Relaxed structures from a DFT study of SiI4 adsorbed on Ru(0001), with a full layer of H in fcc hollows

They can include metastable forms and reference structures, such as a clean host or a free molecule. Learned potentials proposed many of the starting structures, and made any amorphous part.

A slab (H16I4Ru64Si), relaxed in r2SCAN+rVV10 with the first 32 atoms held:
85
Lattice="10.788 0 0 -5.394 9.3427 0 0 0 28" pbc="T T F"
Ru 0 1.557 5
Ru 2.697 1.557 5
Ru 5.394 1.557 5
Ru 8.091 1.557 5
Ru -1.349 3.893 5
Ru 1.349 3.893 5
Ru 4.045 3.893 5
Ru 6.743 3.893 5
Ru -2.697 6.229 5
Ru 0 6.229 5
Ru 2.697 6.229 5
Ru 5.394 6.229 5
Ru -4.045 8.564 5
Ru -1.349 8.564 5
Ru 1.349 8.564 5
Ru 4.045 8.564 5
Ru 1.349 0.779 7.126
Ru 4.045 0.779 7.126
Ru 6.743 0.779 7.126
Ru 9.44 0.779 7.126
Ru 0 3.114 7.126
Ru 2.697 3.114 7.126
Ru 5.394 3.114 7.126
Ru 8.091 3.114 7.126
Ru -1.349 5.45 7.126
Ru 1.349 5.45 7.126
Ru 4.045 5.45 7.126
Ru 6.743 5.45 7.126
Ru -2.697 7.786 7.126
Ru 0 7.786 7.126
Ru 2.697 7.786 7.126
Ru 5.394 7.786 7.126
Ru 2.699 1.544 9.225
Ru 5.392 1.559 9.236
Ru 8.105 1.556 9.239
Ru -1.341 3.88 9.249
Ru 1.342 3.897 9.224
Ru 4.06 3.901 9.226
Ru 6.747 3.887 9.231
Ru -2.69 6.228 9.207
Ru -0.002 6.222 9.215
Ru 2.704 6.218 9.238
Ru 5.392 6.231 9.232
Ru -1.351 8.56 9.212
Ru 1.355 8.565 9.224
Ru 4.053 8.57 9.238
Ru -0.011 1.544 9.253
Ru -4.051 8.574 9.252
Ru 4.071 0.76 11.328
Ru 6.722 0.779 11.3
Ru 2.668 3.096 11.264
Ru 8.078 3.124 11.336
Ru -1.348 5.457 11.33
Ru 1.341 5.479 11.337
Ru 6.761 5.455 11.32
Ru -2.683 7.775 11.329
Ru -0.015 7.777 11.31
Ru 2.703 7.761 11.306
Ru 5.394 7.767 11.333
Ru 1.365 0.791 11.355
Ru 0.032 3.118 11.354
Ru 5.406 3.081 11.398
Ru 4.029 5.47 11.409
Ru 9.406 0.751 11.652
H 3.995 3.861 12.242
H -1.36 2.389 12.348
H 1.285 6.984 12.34
H -2.655 9.274 12.35
H -0.053 9.292 12.342
H 2.611 9.3 12.326
H 6.758 2.365 12.395
H -2.686 4.694 12.37
H -0.036 4.737 12.352
H 5.514 4.75 12.392
H -4.012 7.007 12.365
H -1.348 7.005 12.371
H 4.084 6.997 12.404
H -5.358 9.308 12.362
H 4.555 2.002 12.515
H 2.665 5.274 12.513
I 1.521 2.432 13.579
Si 9.128 0.589 14.088
I 1.693 8.743 14.971
I 8.878 2.768 15.31
I 5.501 8.633 15.312

A slab (H16I4Ru64Si), relaxed in rev-vdW-DF2 with the first 32 atoms held:
85
Lattice="10.8452 0 0 -5.4226 9.3922 0 0 0 28.1484" pbc="T T F"
Ru 0 1.565 5.027
Ru 2.711 1.565 5.027
Ru 5.423 1.565 5.027
Ru 8.134 1.565 5.027
Ru -1.356 3.914 5.027
Ru 1.356 3.914 5.027
Ru 4.066 3.914 5.027
Ru 6.779 3.914 5.027
Ru -2.711 6.262 5.027
Ru 0 6.262 5.027
Ru 2.711 6.262 5.027
Ru 5.423 6.262 5.027
Ru -4.066 8.609 5.027
Ru -1.356 8.609 5.027
Ru 1.356 8.609 5.027
Ru 4.066 8.609 5.027
Ru 1.356 0.783 7.164
Ru 4.066 0.783 7.164
Ru 6.779 0.783 7.164
Ru 9.49 0.783 7.164
Ru 0 3.131 7.164
Ru 2.711 3.131 7.164
Ru 5.423 3.131 7.164
Ru 8.134 3.131 7.164
Ru -1.356 5.479 7.164
Ru 1.356 5.479 7.164
Ru 4.066 5.479 7.164
Ru 6.779 5.479 7.164
Ru -2.711 7.827 7.164
Ru 0 7.827 7.164
Ru 2.711 7.827 7.164
Ru 5.423 7.827 7.164
Ru 0.006 1.563 9.282
Ru 2.716 1.563 9.283
Ru 5.428 1.563 9.279
Ru 8.138 1.563 9.279
Ru -1.351 3.911 9.28
Ru 1.361 3.91 9.282
Ru 4.072 3.911 9.28
Ru 6.783 3.911 9.28
Ru -2.707 6.259 9.28
Ru 0.004 6.259 9.279
Ru 2.717 6.259 9.279
Ru 5.428 6.258 9.279
Ru -4.062 8.607 9.28
Ru -1.351 8.606 9.279
Ru 1.361 8.607 9.282
Ru 4.072 8.606 9.279
Ru 1.363 0.781 11.396
Ru 4.074 0.779 11.395
Ru 6.785 0.779 11.396
Ru 9.496 0.779 11.395
Ru 0.009 3.126 11.396
Ru 2.716 3.126 11.397
Ru 5.431 3.126 11.395
Ru 8.14 3.126 11.395
Ru -1.349 5.476 11.395
Ru 1.362 5.476 11.395
Ru 4.073 5.477 11.395
Ru 6.785 5.475 11.397
Ru -2.703 7.823 11.395
Ru 0.006 7.823 11.396
Ru 2.719 7.823 11.396
Ru 5.428 7.823 11.395
H 1.365 2.343 12.445
H 4.085 2.333 12.435
H 6.788 2.344 12.444
H 9.489 2.333 12.434
H -2.699 4.689 12.443
H 0.013 4.705 12.433
H 2.716 4.705 12.433
H 5.428 4.689 12.442
H -4.058 7.044 12.442
H -1.347 7.038 12.444
H 1.365 7.039 12.441
H 4.077 7.038 12.444
H -2.689 9.385 12.434
H 0.009 9.387 12.441
H 2.721 9.387 12.441
H 5.418 9.384 12.434
I 1.363 0.054 15.502
I -0.641 3.522 15.499
I 3.365 3.521 15.503
Si 1.361 2.366 16.332
I 1.358 2.367 18.784

A slab (H16I4Ru64Si), relaxed in vdW-DF2 with the first 32 atoms held:
85
Lattice="11.1785 0 0 -5.5893 9.6809 0 0 0 29.0136" pbc="T T F"
Ru 0 1.613 5.181
Ru 2.795 1.613 5.181
Ru 5.589 1.613 5.181
Ru 8.384 1.613 5.181
Ru -1.398 4.034 5.181
Ru 1.398 4.034 5.181
Ru 4.191 4.034 5.181
Ru 6.987 4.034 5.181
Ru -2.795 6.455 5.181
Ru 0 6.455 5.181
Ru 2.795 6.455 5.181
Ru 5.589 6.455 5.181
Ru -4.191 8.874 5.181
Ru -1.398 8.874 5.181
Ru 1.398 8.874 5.181
Ru 4.191 8.874 5.181
Ru 1.398 0.807 7.384
Ru 4.191 0.807 7.384
Ru 6.987 0.807 7.384
Ru 9.782 0.807 7.384
Ru 0 3.227 7.384
Ru 2.795 3.227 7.384
Ru 5.589 3.227 7.384
Ru 8.384 3.227 7.384
Ru -1.398 5.647 7.384
Ru 1.398 5.647 7.384
Ru 4.191 5.647 7.384
Ru 6.987 5.647 7.384
Ru -2.795 8.068 7.384
Ru 0 8.068 7.384
Ru 2.795 8.068 7.384
Ru 5.589 8.068 7.384
Ru 0.006 1.611 9.567
Ru 2.8 1.611 9.567
Ru 5.595 1.611 9.565
Ru 8.389 1.611 9.565
Ru -1.392 4.031 9.566
Ru 1.403 4.031 9.567
Ru 4.197 4.031 9.566
Ru 6.992 4.031 9.565
Ru -2.79 6.451 9.565
Ru 0.005 6.451 9.565
Ru 2.801 6.451 9.565
Ru 5.595 6.451 9.565
Ru -4.187 8.871 9.566
Ru -1.392 8.871 9.565
Ru 1.403 8.871 9.568
Ru 4.198 8.871 9.565
Ru 1.404 0.806 11.745
Ru 4.198 0.803 11.746
Ru 6.993 0.804 11.748
Ru 9.787 0.803 11.746
Ru 0.009 3.222 11.745
Ru 2.799 3.222 11.745
Ru 5.597 3.223 11.747
Ru 8.389 3.223 11.747
Ru -1.391 5.645 11.747
Ru 1.404 5.644 11.746
Ru 4.198 5.645 11.746
Ru 6.993 5.644 11.748
Ru -2.787 8.063 11.747
Ru 0.006 8.064 11.748
Ru 2.802 8.063 11.748
Ru 5.594 8.063 11.747
H 1.404 2.417 12.771
H 4.204 2.411 12.763
H 6.993 2.418 12.773
H 9.78 2.41 12.762
H -2.786 4.835 12.772
H 0.008 4.846 12.762
H 2.798 4.847 12.762
H 5.592 4.835 12.772
H -4.186 7.261 12.772
H -1.392 7.257 12.773
H 1.403 7.257 12.77
H 4.199 7.257 12.773
H -2.78 9.675 12.763
H 0.006 9.678 12.77
H 2.801 9.678 12.77
H 5.586 9.675 12.762
I 1.396 0.064 16.039
I -0.652 3.61 16.037
I 3.442 3.609 16.04
Si 1.395 2.428 16.883
I 1.392 2.429 19.387

A slab (H16I4Ru64Si), relaxed in rev-vdW-DF2 with the first 32 atoms held:
85
Lattice="10.8452 0 0 -5.4226 9.3922 0 0 0 28.1484" pbc="T T F"
Ru 0 1.565 5.027
Ru 2.711 1.565 5.027
Ru 5.423 1.565 5.027
Ru 8.134 1.565 5.027
Ru -1.356 3.914 5.027
Ru 1.356 3.914 5.027
Ru 4.066 3.914 5.027
Ru 6.779 3.914 5.027
Ru -2.711 6.262 5.027
Ru 0 6.262 5.027
Ru 2.711 6.262 5.027
Ru 5.423 6.262 5.027
Ru -4.066 8.609 5.027
Ru -1.356 8.609 5.027
Ru 1.356 8.609 5.027
Ru 4.066 8.609 5.027
Ru 1.356 0.783 7.164
Ru 4.066 0.783 7.164
Ru 6.779 0.783 7.164
Ru 9.49 0.783 7.164
Ru 0 3.131 7.164
Ru 2.711 3.131 7.164
Ru 5.423 3.131 7.164
Ru 8.134 3.131 7.164
Ru -1.356 5.479 7.164
Ru 1.356 5.479 7.164
Ru 4.066 5.479 7.164
Ru 6.779 5.479 7.164
Ru -2.711 7.827 7.164
Ru 0 7.827 7.164
Ru 2.711 7.827 7.164
Ru 5.423 7.827 7.164
Ru 0.005 1.571 9.299
Ru 2.716 1.563 9.268
Ru 5.424 1.568 9.293
Ru 8.138 1.591 9.267
Ru -1.347 3.907 9.278
Ru 1.356 3.922 9.283
Ru 4.066 3.916 9.27
Ru 6.783 3.904 9.275
Ru -2.707 6.26 9.268
Ru 0.017 6.262 9.289
Ru 2.703 6.251 9.314
Ru 5.418 6.262 9.287
Ru -4.071 8.606 9.265
Ru -1.341 8.604 9.285
Ru 1.333 8.583 9.271
Ru 4.092 8.596 9.269
H 8.129 0.02 10.471
Ru 1.375 0.772 11.382
Ru 4.058 0.775 11.392
Ru -0.003 3.126 11.39
Ru 2.728 3.108 11.372
Ru 5.424 3.141 11.395
Ru 8.138 3.17 11.394
Ru -1.373 5.474 11.376
Ru 4.093 5.464 11.39
Ru 6.782 5.473 11.381
Ru -2.713 7.83 11.376
Ru -0.037 7.823 11.397
Ru 5.461 7.811 11.39
Ru 6.753 0.798 11.466
Ru 9.523 0.796 11.479
Ru 2.73 7.812 11.456
Ru 1.353 5.45 11.685
H 0.075 0.007 12.437
H 5.356 0.022 12.44
H 1.384 2.314 12.408
H 4.08 2.343 12.44
H -1.351 2.39 12.426
H 6.747 2.411 12.431
H 2.758 4.62 12.447
H 5.452 4.68 12.443
H -4.058 7.037 12.443
H -1.396 7.023 12.424
H 4.116 7.006 12.417
H 1.35 7.06 12.444
H -2.705 9.388 12.447
H -2.709 4.7 12.453
H -0.089 4.709 12.458
I 8.164 0.017 13.731
Si 1.332 5.371 14.124
I 0.447 3.243 15.15
I -0.107 7.124 15.235
I 3.567 5.627 15.253

A slab (H16I4Ru64Si), relaxed in vdW-DF2 with the first 32 atoms held:
85
Lattice="11.1785 0 0 -5.5893 9.6809 0 0 0 29.0136" pbc="T T F"
Ru 0 1.613 5.181
Ru 2.795 1.613 5.181
Ru 5.589 1.613 5.181
Ru 8.384 1.613 5.181
Ru -1.398 4.034 5.181
Ru 1.398 4.034 5.181
Ru 4.191 4.034 5.181
Ru 6.987 4.034 5.181
Ru -2.795 6.455 5.181
Ru 0 6.455 5.181
Ru 2.795 6.455 5.181
Ru 5.589 6.455 5.181
Ru -4.191 8.874 5.181
Ru -1.398 8.874 5.181
Ru 1.398 8.874 5.181
Ru 4.191 8.874 5.181
Ru 1.398 0.807 7.384
Ru 4.191 0.807 7.384
Ru 6.987 0.807 7.384
Ru 9.782 0.807 7.384
Ru 0 3.227 7.384
Ru 2.795 3.227 7.384
Ru 5.589 3.227 7.384
Ru 8.384 3.227 7.384
Ru -1.398 5.647 7.384
Ru 1.398 5.647 7.384
Ru 4.191 5.647 7.384
Ru 6.987 5.647 7.384
Ru -2.795 8.068 7.384
Ru 0 8.068 7.384
Ru 2.795 8.068 7.384
Ru 5.589 8.068 7.384
Ru 8.389 1.639 9.547
Ru -4.195 8.871 9.546
Ru 0.003 1.616 9.589
Ru 2.8 1.61 9.554
Ru 5.593 1.615 9.582
Ru -1.387 4.028 9.563
Ru 1.399 4.049 9.562
Ru 4.191 4.037 9.553
Ru 6.992 4.023 9.559
Ru 2.78 6.442 9.603
Ru -2.791 6.452 9.554
Ru 0.023 6.451 9.572
Ru 5.587 6.454 9.572
Ru 1.376 8.847 9.552
Ru -1.382 8.869 9.57
Ru 4.218 8.861 9.552
H 8.378 0.034 10.865
Ru 1.422 0.792 11.732
Ru 4.179 0.8 11.744
Ru -0.003 3.228 11.733
Ru 2.811 3.206 11.717
Ru 5.587 3.24 11.744
Ru 8.387 3.274 11.739
Ru -1.413 5.641 11.723
Ru 4.217 5.631 11.736
Ru 6.99 5.64 11.733
Ru -2.798 8.074 11.726
Ru -0.036 8.061 11.738
Ru 5.633 8.051 11.736
Ru 6.96 0.822 11.819
Ru 9.816 0.818 11.835
Ru 2.811 8.048 11.802
Ru 1.395 5.607 12.168
H 1.419 2.385 12.723
H -1.387 2.46 12.738
H 6.948 2.478 12.749
H -1.434 7.249 12.744
H 4.234 7.224 12.731
H 0.068 0.017 12.758
H 5.529 0.029 12.761
H 4.205 2.415 12.764
H 2.856 4.763 12.799
H 5.618 4.827 12.772
H 8.38 4.842 12.783
H -0.103 4.852 12.813
H -4.185 7.253 12.772
H 1.385 7.289 12.787
H -2.789 9.677 12.782
I 8.426 0.053 14.235
Si 1.362 5.507 14.675
I 0.499 3.292 15.681
I 3.652 5.8 15.812
I -0.157 7.261 15.802

A slab (H16Ru64), relaxed in r2SCAN+rVV10 with the first 32 atoms held:
80
Lattice="10.788 0 0 -5.394 9.3427 0 0 0 24" pbc="T T F"
Ru 0 1.557 5
Ru 2.697 1.557 5
Ru 5.394 1.557 5
Ru 8.091 1.557 5
Ru -1.349 3.893 5
Ru 1.349 3.893 5
Ru 4.045 3.893 5
Ru 6.743 3.893 5
Ru -2.697 6.229 5
Ru 0 6.229 5
Ru 2.697 6.229 5
Ru 5.394 6.229 5
Ru -4.045 8.564 5
Ru -1.349 8.564 5
Ru 1.349 8.564 5
Ru 4.045 8.564 5
Ru 1.349 0.779 7.126
Ru 4.045 0.779 7.126
Ru 6.743 0.779 7.126
Ru 9.44 0.779 7.126
Ru 0 3.114 7.126
Ru 2.697 3.114 7.126
Ru 5.394 3.114 7.126
Ru 8.091 3.114 7.126
Ru -1.349 5.45 7.126
Ru 1.349 5.45 7.126
Ru 4.045 5.45 7.126
Ru 6.743 5.45 7.126
Ru -2.697 7.786 7.126
Ru 0 7.786 7.126
Ru 2.697 7.786 7.126
Ru 5.394 7.786 7.126
Ru 0.008 1.555 9.239
Ru 2.701 1.556 9.238
Ru 5.394 1.557 9.239
Ru 8.095 1.581 9.214
Ru -1.348 3.892 9.238
Ru 1.353 3.891 9.237
Ru 4.048 3.89 9.238
Ru 6.75 3.891 9.237
Ru -2.691 6.225 9.227
Ru 0.001 6.229 9.238
Ru 2.703 6.224 9.238
Ru 5.4 6.23 9.237
Ru 1.33 8.549 9.214
Ru 4.074 8.548 9.214
Ru -4.043 8.558 9.238
Ru -1.343 8.559 9.237
H 8.09 -0.001 10.504
Ru 1.349 0.783 11.339
Ru 4.057 0.781 11.34
Ru 6.696 0.805 11.343
Ru 9.499 0.803 11.343
Ru 0.01 3.103 11.341
Ru 2.702 3.111 11.345
Ru 5.397 3.103 11.34
Ru -1.347 5.449 11.339
Ru 1.363 5.447 11.341
Ru 4.043 5.447 11.339
Ru 6.754 5.448 11.336
Ru 2.706 7.722 11.343
Ru -2.689 7.777 11.336
Ru 8.1 3.105 11.352
Ru 0.012 7.784 11.352
Ru 5.399 7.783 11.355
H 1.363 2.333 12.383
H 4.05 2.334 12.382
H 6.766 2.328 12.4
H 9.433 2.328 12.402
H -2.687 4.662 12.377
H 0.008 4.668 12.364
H 2.707 4.662 12.383
H 5.404 4.668 12.363
H -4.04 7.004 12.378
H -1.335 7.004 12.377
H 1.352 7.017 12.401
H 4.061 7.018 12.401
H -2.688 9.335 12.364
H 0.02 9.326 12.4
H 5.392 9.324 12.4
